Relaxed point defects in KRh4Ge6 (I-42m)

Each is one defect in a periodic cell, named by the atoms that it adds and removes. Nearby atoms may have rearranged, and its site needn't be the most stable one. Unless it was free, the lattice is the bulk crystal's, which may come from another functional.

One K vacancy (Ge30K4Rh20), relaxed in r2SCAN:
54
Lattice="-6.6022 6.6022 0 6.6022 0 -8.9981 -3.3011 -3.3011 -13.4971" pbc="T T T"
Rh 1.224 -1.236 -21.736
Rh -1.236 1.224 -21.736
Ge 2.263 -2.267 -19.88
Ge -2.267 2.263 -19.88
Rh -4.475 2.127 -18.753
Ge 0 -3.284 -18.009
Ge -3.284 0 -18.009
K -0.029 -0.029 -17.959
Rh 2.19 -2.208 -17.182
Rh -2.208 2.19 -17.182
Ge -4.496 2.106 -16.187
Ge -2.117 4.485 -16.202
Ge -2.235 -2.235 -16.117
Ge 1.155 -1.181 -15.268
Ge -1.181 1.155 -15.268
Rh -1.157 -1.157 -14.287
Rh -5.526 1.077 -14.281
Rh 1.126 1.126 -14.297
Ge -3.296 -0.126 -13.479
Ge 3.307 -0.013 -13.496
Ge -6.728 3.306 -13.479
K -3.33 3.272 -13.514
Ge -0.013 3.307 -13.496
Rh 1.124 -1.127 -12.686
Rh -1.127 1.124 -12.686
Ge -1.152 -1.152 -11.697
Ge -5.536 1.066 -11.722
Ge 1.18 1.18 -11.715
Ge -1.051 5.552 -11.627
Ge -2.181 2.181 -10.785
Ge -4.421 4.421 -10.785
Rh -2.128 -2.128 -9.759
Rh -4.497 2.105 -9.808
Rh 2.226 2.226 -9.808
Rh -2.102 4.5 -9.787
Ge -3.314 -0.005 -9.022
K 0.049 0.049 -9.003
Ge 3.406 -0.004 -9.012
Ge -6.607 3.288 -9.022
Ge -0.004 3.406 -9.012
Rh -2.207 2.212 -8.22
Rh -4.39 4.395 -8.22
Ge -4.487 2.116 -7.231
Ge 2.201 2.201 -7.236
Ge -2.124 4.478 -7.214
Ge -1.17 1.186 -6.318
Ge -5.417 5.432 -6.318
Rh -1.102 -1.102 -5.301
Rh 1.122 1.122 -5.339
K -3.314 3.288 -4.507
Rh -1.146 1.168 -3.745
Rh -5.435 5.456 -3.745
Ge -2.103 2.118 -1.792
Ge -4.484 4.499 -1.792

One Rh vacancy (Ge30K5Rh19), relaxed in r2SCAN:
54
Lattice="-6.6022 6.6022 0 6.6022 0 -8.9981 -3.3011 -3.3011 -13.4971" pbc="T T T"
Rh 1.229 -1.171 -21.705
Rh -1.171 1.229 -21.705
Ge 2.321 -2.132 -19.794
Ge -2.132 2.321 -19.794
Rh -4.41 2.192 -18.829
K -0.014 -0.014 -17.98
Rh 2.3 -2.109 -17.239
Rh -2.109 2.3 -17.239
Ge -2.107 -2.107 -16.253
Ge -4.46 2.142 -16.268
Ge -2.194 4.408 -16.091
Ge 1.209 -1.159 -15.278
Ge -1.159 1.209 -15.278
Rh -1.103 -1.103 -14.371
Rh -5.484 1.119 -14.329
Rh 1.156 1.156 -14.29
Ge -3.277 0.02 -13.529
Ge 3.285 -0.004 -13.494
Ge -6.582 3.325 -13.529
Ge -0.004 3.285 -13.494
K -3.353 3.249 -13.395
Rh 1.081 -1.112 -12.685
Rh -1.112 1.081 -12.685
Ge -1.363 -1.363 -11.877
Ge -5.473 1.129 -11.706
Ge 1.174 1.174 -11.696
Ge -1.224 5.378 -11.717
Ge -2.097 2.077 -10.759
Ge -4.525 4.505 -10.759
Rh -4.395 2.207 -9.802
Rh 2.206 2.206 -9.791
Rh -2.235 4.367 -9.787
K -0.187 -0.187 -9.171
K -0.049 6.553 -9.115
Ge 3.26 0.017 -8.955
Ge 0.017 3.26 -8.955
Ge -3.481 0.119 -8.812
Ge -6.483 3.121 -8.812
Rh -2.086 2.087 -8.205
Rh -4.515 4.517 -8.205
Ge -4.392 2.21 -7.187
Ge 2.223 2.223 -7.231
Ge -2.196 4.406 -7.214
Ge -1.051 1.083 -6.288
Ge -5.519 5.551 -6.288
Rh 1.217 1.217 -5.287
Rh -1.206 -1.206 -5.249
Ge -0.021 3.328 -4.536
Ge -3.274 6.581 -4.536
K -3.302 3.3 -4.439
Rh -1.087 1.087 -3.699
Rh -5.515 5.516 -3.699
Ge -2.099 2.105 -1.773
Ge -4.497 4.504 -1.773

One Ge vacancy (Ge29K5Rh20), relaxed in r2SCAN:
54
Lattice="-6.6022 6.6022 0 6.6022 0 -8.9981 -3.3011 -3.3011 -13.4971" pbc="T T T"
Rh -1.182 1.142 -21.659
Rh 0.961 -1.161 -21.612
Ge 2.108 -2.13 -19.772
Ge -2.181 2.168 -19.771
Rh -4.469 2.152 -18.774
Ge -3.309 0.004 -17.975
K 0.008 0.014 -17.989
Rh 2.208 -2.206 -17.206
Rh -2.205 2.182 -17.177
Ge -2.084 -2.104 -16.195
Ge -4.527 2.104 -16.195
Ge -2.127 4.461 -16.201
Ge 1.263 -1.183 -15.282
Ge -1.254 1.106 -15.216
Rh -0.945 -1.14 -14.356
Rh -5.651 1.144 -14.339
Rh 1.183 1.107 -14.337
K -3.313 -3.142 -13.498
Ge 3.31 -0.037 -13.478
K -3.29 3.135 -13.492
Ge -6.604 3.303 -13.464
Ge 0.018 3.307 -13.508
Rh 1.181 -1.123 -12.682
Rh -0.936 1.154 -12.643
Ge -1.265 -1.099 -11.799
Ge -5.331 1.094 -11.782
Ge 1.269 1.161 -11.723
Ge -1.181 5.438 -11.695
Ge -2.072 2.109 -10.788
Ge -4.45 4.46 -10.789
Rh -2.158 -2.148 -9.807
Rh -4.395 2.174 -9.827
Rh 2.163 2.21 -9.808
Rh -2.174 4.413 -9.779
Ge -3.296 -0.001 -9.011
K 0 0.006 -9.044
Ge 3.291 -0.009 -8.989
Ge -6.61 3.292 -9.033
Ge 0.019 3.347 -8.987
Rh -2.156 2.165 -8.202
Rh -4.449 4.43 -8.215
Ge -4.449 2.14 -7.236
Ge 2.056 2.158 -7.198
Ge -2.154 4.453 -7.208
Ge -1.165 1.16 -6.273
Ge -5.455 5.441 -6.293
Rh -1.136 -1.133 -5.281
Rh 1.108 1.133 -5.28
K -3.3 3.279 -4.455
Ge -3.313 6.594 -4.506
Rh -1.105 1.125 -3.656
Rh -5.496 5.498 -3.708
Ge -4.558 4.49 -1.773
Ge -2.016 2.201 -1.69
